Relaxed structures: P6/mmm ThNi2(0001) on Fm-3m MgO(100)

3 cells of ThNi2(0001) on 5 of MgO(100), with [11-20] along [001]; the film is strained by +2.9% and −1.0% in the plane and −1.2% along its normal. The learned potential PET-MAD placed the film on the substrate, for up to three pairs of terminations. DFT then relaxed up to 6 Å on each side of the interface, with the rest of the substrate held and the rest of the film rigid, and the same atoms of each slab alone.

The interface (45 Mg, 24 Ni, 45 O and 12 Th atoms), relaxed in r2SCAN+rVV10:
126
Lattice="2.9591 2.9591 0 -8.8772 5.9181 0 0 0 44.8" pbc="T T F"
O -1.482 1.479 6.569
O 1.477 1.479 6.569
Mg -2.962 2.959 6.585
Mg -0.003 2.959 6.585
Mg 2.956 2.959 6.585
O -4.441 4.438 6.569
O -1.482 4.438 6.569
Mg -5.921 5.918 6.585
Mg -2.962 5.918 6.585
O -4.441 7.397 6.569
Mg -1.482 1.479 8.674
Mg 1.477 1.479 8.674
O -2.962 2.958 8.692
O -0.003 2.958 8.692
O 2.956 2.958 8.692
Mg -4.441 4.439 8.674
Mg -1.482 4.439 8.674
O -5.921 5.918 8.692
O -2.962 5.918 8.692
Mg -4.441 7.397 8.674
O -1.481 1.479 10.786
O 1.478 1.479 10.786
Mg -2.961 2.959 10.768
Mg -0.002 2.959 10.768
Mg 2.957 2.959 10.768
O -4.44 4.438 10.786
O -1.481 4.438 10.786
Mg -5.92 5.918 10.768
Mg -2.961 5.918 10.768
O -4.44 7.397 10.786
O 0 0 12.868
Mg -1.479 1.479 12.868
Mg 1.48 1.48 12.868
O -2.959 2.959 12.868
O 0 2.959 12.868
Mg -4.439 4.439 12.868
Mg -1.479 4.439 12.868
O -5.918 5.918 12.868
O -2.959 5.918 12.868
Mg -4.439 7.398 12.868
Mg 0 0 14.96
O -1.479 1.479 14.96
O 1.48 1.48 14.96
Mg -2.959 2.959 14.96
Mg 0 2.959 14.96
O -4.439 4.439 14.96
O -1.479 4.439 14.96
Mg -5.918 5.918 14.96
Mg -2.959 5.918 14.96
O -4.439 7.398 14.96
O 0 0 17.053
Mg -1.479 1.479 17.053
Mg 1.48 1.48 17.053
O -2.959 2.959 17.053
O 0 2.959 17.053
Mg -4.439 4.439 17.053
Mg -1.479 4.439 17.053
O -5.918 5.918 17.053
O -2.959 5.918 17.053
Mg -4.439 7.398 17.053
Mg -0.003 0.003 19.145
O 1.475 1.485 19.143
Mg -5.915 5.916 19.148
O -4.435 7.395 19.142
O -1.486 1.487 19.157
Mg -2.959 2.959 19.161
Mg -0.004 2.964 19.157
O -4.431 4.431 19.155
O -1.479 4.439 19.165
Mg -2.955 5.915 19.154
O -0.013 0.013 21.217
O -5.906 5.906 21.225
Mg -7.396 7.396 21.232
Mg -4.44 7.399 21.231
Mg -1.479 1.48 21.256
O -2.955 2.956 21.302
O -0.015 2.974 21.277
Mg -4.44 4.44 21.257
Mg -1.481 4.442 21.283
O -2.95 5.91 21.263
O -7.396 7.396 23.256
O -4.441 7.401 23.276
Mg -5.878 8.835 23.313
O -1.463 1.465 23.45
Mg 0.043 2.919 23.4
Mg -2.949 2.951 23.428
O -4.444 4.445 23.408
O -1.497 4.457 23.415
Mg -5.957 5.956 23.373
Mg -3.012 5.972 23.362
Ni -1.118 1.154 25.495
Ni -4.343 4.369 25.492
Ni -1.91 4.891 25.584
Ni -5.314 8.355 25.997
Ni -0.311 3.3 26.086
Ni -5.948 6.031 26.132
Th -2.729 2.77 27.402
Th -3.508 6.533 27.381
Th 1.272 1.759 27.475
Ni -0.334 3.361 29.327
Ni -5.937 6.004 29.304
Ni -1.015 1.082 29.431
Ni -4.286 4.346 29.413
Ni -2.002 5.016 29.411
Ni -5.253 8.281 29.378
Th 1.298 1.727 31.179
Th -2.647 2.713 31.179
Th -3.634 6.659 31.179
Ni -1.016 1.083 33.035
Ni -0.333 3.357 33.034
Ni -4.278 4.343 33.034
Ni -2.003 5.028 33.035
Ni -5.948 6.014 33.035
Ni -5.265 8.289 33.034
Th 1.29 1.725 34.814
Th -2.655 2.711 34.814
Th -3.641 6.657 34.814
Ni -1.01 1.084 36.818
Ni -0.322 3.356 36.821
Ni -4.267 4.342 36.821
Ni -1.996 5.029 36.818
Ni -5.941 6.016 36.818
Ni -5.253 8.287 36.821
Th 1.302 1.727 38.341
Th -2.644 2.713 38.341
Th -3.63 6.658 38.341

The strained slab of P6/mmm ThNi2(0001) alone (24 Ni and 12 Th atoms), relaxed in r2SCAN+rVV10:
36
Lattice="2.9591 2.9591 0 -8.8772 5.9181 0 0 0 25.6" pbc="T T F"
Ni -1.015 1.097 6.502
Ni -0.34 3.379 6.501
Ni -4.286 4.365 6.501
Ni -2.001 5.042 6.502
Ni -5.947 6.029 6.502
Ni -5.272 8.311 6.501
Th 1.297 1.745 8.142
Th -2.649 2.732 8.142
Th -3.635 6.677 8.142
Ni -1.014 1.098 10.138
Ni -0.331 3.379 10.139
Ni -4.277 4.365 10.139
Ni -2.001 5.043 10.138
Ni -5.946 6.03 10.138
Ni -5.263 8.311 10.138
Th 1.297 1.747 11.907
Th -2.648 2.733 11.907
Th -3.634 6.679 11.907
Ni -1.017 1.103 13.763
Ni -0.334 3.377 13.762
Ni -4.279 4.363 13.762
Ni -2.003 5.048 13.763
Ni -5.949 6.034 13.763
Ni -5.266 8.309 13.762
Th 1.29 1.745 15.542
Th -2.656 2.731 15.542
Th -3.642 6.677 15.542
Ni -1.01 1.104 17.546
Ni -0.322 3.376 17.549
Ni -4.268 4.362 17.549
Ni -1.997 5.049 17.546
Ni -5.942 6.036 17.546
Ni -5.254 8.307 17.549
Th 1.301 1.747 19.069
Th -2.644 2.733 19.069
Th -3.631 6.678 19.069

The interface (45 Mg, 24 Ni, 45 O and 12 Th atoms), relaxed in r2SCAN+rVV10:
126
Lattice="2.9591 2.9591 0 -8.8772 5.9181 0 0 0 46.08" pbc="T T F"
O -1.482 1.479 6.844
O 1.477 1.479 6.844
O -4.441 4.438 6.844
O -1.482 4.438 6.844
O -4.441 7.397 6.844
Mg -2.962 2.959 6.86
Mg -0.003 2.959 6.86
Mg 2.956 2.959 6.86
Mg -5.921 5.918 6.86
Mg -2.962 5.918 6.86
Mg -1.482 1.479 8.948
Mg 1.477 1.479 8.948
Mg -4.441 4.439 8.948
Mg -1.482 4.439 8.948
Mg -4.441 7.397 8.948
O -2.962 2.958 8.967
O -0.003 2.958 8.967
O 2.956 2.958 8.967
O -5.921 5.918 8.967
O -2.962 5.918 8.967
Mg -2.961 2.959 11.043
Mg -0.002 2.959 11.043
Mg 2.957 2.959 11.043
Mg -5.92 5.918 11.043
Mg -2.961 5.918 11.043
O -1.481 1.479 11.06
O 1.478 1.479 11.06
O -4.44 4.438 11.06
O -1.481 4.438 11.06
O -4.44 7.397 11.06
O 0 0 13.143
Mg -1.479 1.479 13.143
Mg 1.48 1.48 13.143
O -2.959 2.959 13.143
O 0 2.959 13.143
Mg -4.439 4.439 13.143
Mg -1.479 4.439 13.143
O -5.918 5.918 13.143
O -2.959 5.918 13.143
Mg -4.439 7.398 13.143
Mg 0 0 15.235
O -1.479 1.479 15.235
O 1.48 1.48 15.235
Mg -2.959 2.959 15.235
Mg 0 2.959 15.235
O -4.439 4.439 15.235
O -1.479 4.439 15.235
Mg -5.918 5.918 15.235
Mg -2.959 5.918 15.235
O -4.439 7.398 15.235
O 0 0 17.328
Mg -1.479 1.479 17.328
Mg 1.48 1.48 17.328
O -2.959 2.959 17.328
O 0 2.959 17.328
Mg -4.439 4.439 17.328
Mg -1.479 4.439 17.328
O -5.918 5.918 17.328
O -2.959 5.918 17.328
Mg -4.439 7.398 17.328
O -1.486 1.486 19.413
Mg -2.968 2.968 19.433
Mg -0.005 2.964 19.413
O -4.439 4.439 19.446
O -1.489 4.448 19.436
Mg -5.909 5.909 19.433
Mg -2.959 5.918 19.441
O -7.391 7.391 19.414
O -4.429 7.388 19.436
Mg -5.913 8.872 19.413
Mg -1.489 1.49 21.488
O -2.975 2.976 21.549
O -0.004 2.964 21.475
Mg -7.387 7.388 21.488
O -5.913 8.873 21.476
Mg -4.439 4.439 21.575
Mg -1.484 4.444 21.553
O -5.901 5.901 21.55
O -2.959 5.918 21.597
Mg -4.434 7.393 21.553
Mg -0.031 0.032 23.523
Mg 0.032 2.929 23.522
O -1.469 1.471 23.559
O 1.47 1.49 23.56
Mg -2.92 2.921 23.685
O -1.443 4.403 23.677
Mg -2.959 5.918 23.715
Mg -5.957 5.956 23.687
O -4.475 7.433 23.679
O -4.438 4.438 23.827
Th -4.439 4.428 26.731
Th -0.584 3.513 26.765
Th -5.342 8.288 26.763
Ni -1.119 1.098 28.225
Ni 1.109 1.83 28.226
Ni -2.787 2.769 28.295
Ni -2.128 5.072 28.318
Ni -6.097 6.082 28.294
Ni -3.795 6.739 28.319
Th -0.51 3.447 30.239
Th -4.443 4.425 30.237
Th -5.418 8.36 30.239
Ni -1.141 1.125 32.109
Ni 1.135 1.81 32.11
Ni -2.811 2.796 32.11
Ni -2.127 5.071 32.109
Ni -6.073 6.057 32.109
Ni -3.797 6.742 32.11
Th -0.496 3.44 33.966
Th -4.442 4.427 33.966
Th -5.428 8.372 33.966
Ni -1.137 1.121 35.747
Ni 1.136 1.808 35.749
Ni -2.809 2.794 35.749
Ni -2.123 5.067 35.747
Ni -6.068 6.053 35.747
Ni -3.795 6.74 35.749
Th -0.491 3.442 37.69
Th -4.436 4.428 37.69
Th -5.422 8.374 37.69
Ni -1.137 1.124 39.345
Ni 1.139 1.808 39.346
Ni -2.807 2.795 39.346
Ni -2.123 5.069 39.345
Ni -6.068 6.056 39.345
Ni -3.793 6.74 39.346

The strained slab of P6/mmm ThNi2(0001) alone (24 Ni and 12 Th atoms), relaxed in r2SCAN+rVV10:
36
Lattice="2.9591 2.9591 0 -8.8772 5.9181 0 0 0 25.6" pbc="T T F"
Th -0.493 3.446 6.494
Th -4.438 4.432 6.494
Th -5.425 8.378 6.494
Ni -1.135 1.13 7.987
Ni 1.135 1.817 7.987
Ni -2.81 2.804 7.987
Ni -2.121 5.075 7.987
Ni -6.067 6.061 7.987
Ni -3.796 6.749 7.987
Th -0.495 3.446 9.969
Th -4.441 4.433 9.969
Th -5.427 8.378 9.969
Ni -1.138 1.132 11.835
Ni 1.138 1.817 11.835
Ni -2.808 2.803 11.835
Ni -2.124 5.078 11.835
Ni -6.069 6.064 11.835
Ni -3.794 6.749 11.835
Th -0.493 3.448 13.691
Th -4.438 4.434 13.691
Th -5.425 8.38 13.691
Ni -1.134 1.129 15.473
Ni 1.14 1.815 15.475
Ni -2.806 2.801 15.475
Ni -2.12 5.074 15.473
Ni -6.065 6.06 15.473
Ni -3.792 6.747 15.475
Th -0.487 3.449 17.415
Th -4.433 4.436 17.415
Th -5.419 8.381 17.415
Ni -1.133 1.131 19.071
Ni 1.142 1.816 19.071
Ni -2.804 2.802 19.071
Ni -2.12 5.077 19.071
Ni -6.065 6.063 19.071
Ni -3.79 6.747 19.071
